Relaxed structures from a DFT study of the gas-phase protolysis AlCl3 + (CH3)2NNH2 → Al(CH3N(CH3)NH)Cl2 + HCl

They can include metastable forms and fragments. Learned potentials proposed many of the starting structures.

A free molecule (2 C, 8 H and 2 N atoms, singlet), relaxed in ωB97X-D3(BJ):
12
pbc="F F F"
C -0.547 -1.078 -0.327
H -0.15 -2.066 -0.048
H -0.87 -1.122 -1.379
H -1.44 -0.867 0.304
N 0.49 -0.071 -0.17
C 0.038 1.245 -0.589
H -0.829 1.605 0.007
H 0.861 1.963 -0.474
H -0.263 1.209 -1.647
N 0.961 0.014 1.166
H 1.57 -0.78 1.333
H 0.18 -0.053 1.824

A free molecule (1 Al, 2 C, 2 Cl, 7 H and 2 N atoms, singlet), relaxed in ωB97X-D3(BJ):
14
pbc="F F F"
Al -0.329 -1.418 -1.17
C 1.265 0.709 0.136
H 1.798 0.397 1.046
H 1.858 0.421 -0.742
H 1.136 1.807 0.151
N -0.042 0.05 0.084
C -0.863 0.332 1.266
H -0.337 -0.015 2.167
H -1.816 -0.202 1.171
H -1.061 1.415 1.341
N -0.787 0.316 -1.164
H -0.492 1.184 -1.589
Cl -1.744 -2.854 -0.608
Cl 1.416 -2.143 -2.088

The reactants' complex (1 Al, 2 C, 3 Cl, 8 H and 2 N atoms, singlet), relaxed in ωB97X-D3(BJ):
16
pbc="F F F"
Al -0.049 -1.564 -0.802
Cl 1.502 -1.42 -2.237
Cl -1.993 -1.612 -1.642
Cl 0.297 -2.896 0.797
C -1.069 0.385 1.054
H -0.895 -0.353 1.848
H -1.046 1.408 1.457
H -2.043 0.186 0.589
N -0.008 0.238 0.034
C 1.311 0.52 0.642
H 2.089 0.424 -0.126
H 1.496 -0.218 1.433
H 1.311 1.542 1.051
N -0.241 1.256 -0.98
H -1.127 1.008 -1.42
H 0.465 1.097 -1.698
